Relaxed structures: Pm-3m NiAl(110) on Pnma SrHfO3(001)

4 cells of NiAl(110) on 1 of SrHfO3(001), with [001] along [100]; the film is strained by +1.1% and +0.8% in the plane and −0.4% along its normal. The learned potential PET-MAD placed the film on the substrate, for up to three pairs of terminations. DFT then relaxed up to 6 Å on each side of the interface, with the rest of the substrate held and the rest of the film rigid, and the same atoms of each slab alone.

The interface (24 Al, 14 Hf, 24 Ni, 42 O and 14 Sr atoms), relaxed in r2SCAN+rVV10:
118
Lattice="5.779 0 0 0 8.1463 0 0 0 44.8" pbc="T T F"
O 1.903 0.051 6.785
O 1.902 4.026 6.785
O 5.577 6.112 7.316
Sr 3.018 6.114 7.491
Sr 3.037 2.041 7.647
O 5.605 2.039 7.735
Hf 0.235 4.12 7.747
Hf 0.235 8.103 7.746
O 4.115 4.258 8.902
O 4.116 7.964 8.903
O 1.126 4.311 9.474
O 1.126 7.907 9.473
O 2.74 2.038 10.175
Hf 2.921 0.008 10.548
Hf 2.921 4.067 10.548
Sr 0.147 2.038 10.607
Sr 5.608 6.111 10.594
O 2.985 6.111 10.937
O 4.516 0.291 11.837
O 4.516 3.782 11.837
O 1.627 0.291 12.2
O 1.627 3.782 12.2
O 0.079 6.11 13.066
Sr 3.031 2.037 13.429
Hf 0 0 13.459
Hf 0 4.073 13.459
Sr 2.748 6.11 13.489
O 5.7 2.037 13.852
O 4.152 4.364 14.717
O 4.152 7.855 14.717
O 1.263 4.364 15.081
O 1.263 7.855 15.081
O 2.81 2.037 15.947
Hf 2.889 0 16.34
Hf 2.889 4.073 16.34
Sr 5.638 6.11 16.31
Sr 0.141 2.037 16.369
O 2.969 6.11 16.732
O 4.516 0.291 17.598
O 4.516 3.782 17.598
O 1.627 0.291 17.962
O 1.627 3.782 17.962
O 0.079 6.11 18.828
Hf 0 0 19.22
Sr 3.031 2.037 19.19
Hf 0 4.073 19.22
Sr 2.748 6.11 19.25
O 5.7 2.037 19.613
O 4.152 4.364 20.479
O 4.152 7.855 20.479
O 1.272 4.324 20.859
O 1.272 7.895 20.859
O 2.842 2.037 21.782
Sr 5.629 6.11 22.032
Sr 0.153 2.037 22.118
Hf 2.895 4.085 22.121
Hf 2.895 8.134 22.121
O 2.957 6.11 22.448
O 4.692 0.124 23.192
O 4.692 3.95 23.192
O 1.809 0.19 23.874
O 1.809 3.883 23.874
O 0.184 6.11 24.6
Hf 5.739 0.006 24.862
O 5.755 2.037 24.913
Hf 5.739 4.067 24.862
Sr 2.797 6.11 25.014
Sr 2.966 2.037 25.175
O 4.071 4.188 25.987
O 4.071 8.032 25.987
Al 4.104 4.09 27.791
Al 4.104 8.13 27.791
Al 1.259 0.014 27.983
Al 1.259 4.059 27.983
Ni 5.639 2.037 28.098
Ni 5.696 6.11 28.115
Ni 2.637 2.037 28.193
Ni 2.586 6.11 28.203
Ni 2.7 0 30.002
Al 4.152 2.037 29.978
Ni 2.7 4.073 30.002
Ni 5.555 4.075 29.971
Al 4.149 6.11 29.96
Ni 5.555 8.145 29.971
Al 1.217 2.037 30.056
Al 1.22 6.11 30.082
Al 1.236 -0.001 32.013
Al 4.134 0 32.005
Ni 2.692 2.037 31.994
Ni 5.567 2.037 32.016
Al 1.236 4.074 32.013
Al 4.134 4.073 32.005
Ni 2.701 6.11 31.997
Ni 5.557 6.11 32.021
Ni 2.685 0 34.035
Ni 5.574 0 34.035
Al 1.24 2.037 34.025
Al 4.129 2.037 34.025
Ni 2.685 4.073 34.035
Ni 5.574 4.073 34.035
Al 1.24 6.11 34.025
Al 4.129 6.11 34.025
Al 1.239 0 36.046
Al 4.129 0 36.046
Ni 2.684 2.037 35.991
Ni 5.573 2.037 35.991
Al 1.239 4.073 36.046
Al 4.129 4.073 36.046
Ni 2.684 6.11 35.991
Ni 5.573 6.11 35.991
Ni 2.685 0.003 37.954
Ni 5.574 0.003 37.954
Ni 2.685 4.076 37.954
Ni 5.574 4.076 37.954
Al 1.239 2.04 38.085
Al 4.129 2.04 38.085
Al 1.239 6.113 38.085
Al 4.129 6.113 38.085

The strained slab of Pm-3m NiAl(110) alone (24 Al and 24 Ni atoms), relaxed in r2SCAN+rVV10:
48
Lattice="5.779 0 0 0 8.1463 0 0 0 24" pbc="T T F"
Al 1.271 0.003 6.875
Al 4.16 0.003 6.875
Al 1.271 4.076 6.875
Al 4.16 4.076 6.875
Ni 2.716 2.039 7.069
Ni 5.605 2.039 7.069
Ni 2.716 6.112 7.069
Ni 5.605 6.112 7.069
Ni 2.716 0.002 8.982
Ni 5.605 0.002 8.982
Al 1.271 2.039 8.961
Al 4.16 2.039 8.961
Ni 2.716 4.075 8.982
Ni 5.605 4.075 8.982
Al 1.271 6.112 8.961
Al 4.16 6.112 8.961
Al 1.271 0.002 10.983
Al 4.16 0.002 10.983
Ni 2.716 2.039 10.966
Ni 5.605 2.039 10.966
Al 1.271 4.075 10.983
Al 4.16 4.075 10.983
Ni 2.716 6.112 10.966
Ni 5.605 6.112 10.967
Ni 2.716 0.003 13.007
Ni 5.605 0.003 13.007
Al 1.271 2.039 12.998
Al 4.16 2.039 12.998
Ni 2.716 4.076 13.007
Ni 5.605 4.076 13.007
Al 1.271 6.112 12.998
Al 4.16 6.112 12.998
Al 1.27 0.003 15.018
Al 4.16 0.003 15.018
Ni 2.715 2.039 14.963
Ni 5.604 2.039 14.963
Al 1.27 4.076 15.018
Al 4.16 4.076 15.018
Ni 2.715 6.112 14.963
Ni 5.604 6.112 14.963
Ni 2.716 0.005 16.926
Ni 5.605 0.005 16.926
Ni 2.716 4.078 16.926
Ni 5.605 4.078 16.926
Al 1.27 2.043 17.057
Al 4.16 2.043 17.057
Al 1.27 6.116 17.057
Al 4.16 6.116 17.057

The interface (24 Al, 14 Hf, 24 Ni, 42 O and 14 Sr atoms), relaxed in r2SCAN+rVV10:
118
Lattice="5.779 0 0 0 8.1463 0 0 0 44.8" pbc="T T F"
O 3.834 0.053 6.698
O 1.865 3.99 6.809
O 0.08 6.12 7.397
Sr 2.809 6.144 7.626
Sr 2.91 2.06 7.727
Hf 5.471 8.093 7.731
Hf 0.217 4.112 7.813
O 5.69 2.034 7.89
O 4.085 4.314 8.916
O 1.469 7.964 9.119
O 4.405 7.778 9.313
O 1.128 4.251 9.539
O 2.846 2.035 10.26
Hf 2.866 0.001 10.632
Sr 0.105 2.029 10.627
Hf 2.93 4.072 10.62
Sr 5.72 6.144 10.642
O 2.874 6.103 11.023
O 4.516 0.291 11.901
O 4.516 3.782 11.901
O 1.627 0.291 12.265
O 1.627 3.782 12.265
O 0.079 6.11 13.13
Hf 0 0 13.523
Sr 3.031 2.037 13.493
Hf 0 4.073 13.523
Sr 2.748 6.11 13.553
O 5.7 2.037 13.916
O 4.152 4.364 14.782
O 4.152 7.855 14.782
O 1.263 4.364 15.145
O 1.263 7.855 15.145
O 2.81 2.037 16.011
Hf 2.889 0 16.404
Sr 0.141 2.037 16.434
Hf 2.889 4.073 16.404
Sr 5.638 6.11 16.374
O 2.969 6.11 16.797
O 4.516 0.291 17.662
O 4.516 3.782 17.662
O 1.627 0.291 18.026
O 1.627 3.782 18.026
O 0.079 6.11 18.892
Hf 0 0 19.285
Sr 3.031 2.037 19.255
Hf 0 4.073 19.285
Sr 2.748 6.11 19.314
O 5.7 2.037 19.677
O 4.152 4.364 20.543
O 4.152 7.855 20.543
O 1.335 7.823 20.781
O 1.25 4.284 20.951
O 2.939 2.029 21.861
Sr 5.694 6.134 22.133
Sr 0.053 2.072 22.177
Hf 2.901 4.087 22.183
Hf 2.848 8.124 22.158
O 2.901 6.102 22.486
O 4.692 3.996 23.263
O 1.2 0.197 23.374
O 4.077 0.072 23.836
O 1.81 3.886 23.95
O 0.093 6.113 24.697
Hf 5.745 4.07 24.945
Hf 0.074 0.018 24.978
O 5.682 2.038 24.964
Sr 2.871 6.114 25.071
Sr 2.96 2.015 25.181
O 4.078 4.149 26.066
O 1.751 8.136 26.094
Al 1.524 0.011 27.878
Al 4.3 4.093 27.852
Al 4.383 0.004 28.047
Al 1.443 4.084 28.047
Ni 0.014 2.051 28.198
Ni 0.026 6.12 28.198
Ni 2.921 2.052 28.317
Ni 2.911 6.12 28.318
Ni 0.064 0.011 30.09
Ni 2.894 0.012 30.095
Al 4.386 2.033 30.121
Al 1.44 2.063 30.114
Ni 2.934 4.085 30.095
Ni 5.761 4.085 30.09
Al 1.441 6.106 30.118
Al 4.385 6.135 30.117
Al 1.47 0.01 32.112
Al 4.362 0.01 32.104
Ni 0.025 2.046 32.115
Ni 2.912 2.046 32.087
Al 1.464 4.083 32.102
Al 4.356 4.083 32.113
Ni 0.024 6.12 32.117
Ni 2.913 6.12 32.087
Ni 0.024 0.009 34.138
Ni 2.914 0.009 34.138
Al 1.468 2.046 34.129
Al 4.358 2.046 34.129
Ni 0.024 4.083 34.138
Ni 2.914 4.083 34.138
Al 1.468 6.119 34.129
Al 4.358 6.119 34.129
Al 1.468 0.01 36.149
Al 4.357 0.01 36.149
Ni 0.023 2.046 36.094
Ni 2.913 2.046 36.094
Al 1.468 4.083 36.149
Al 4.357 4.083 36.149
Ni 0.023 6.119 36.094
Ni 2.913 6.119 36.094
Ni 0.024 0.012 38.057
Ni 2.913 0.012 38.057
Ni 0.024 4.085 38.057
Ni 2.913 4.085 38.057
Al 1.468 2.05 38.188
Al 4.358 2.05 38.188
Al 1.468 6.123 38.188
Al 4.358 6.123 38.188
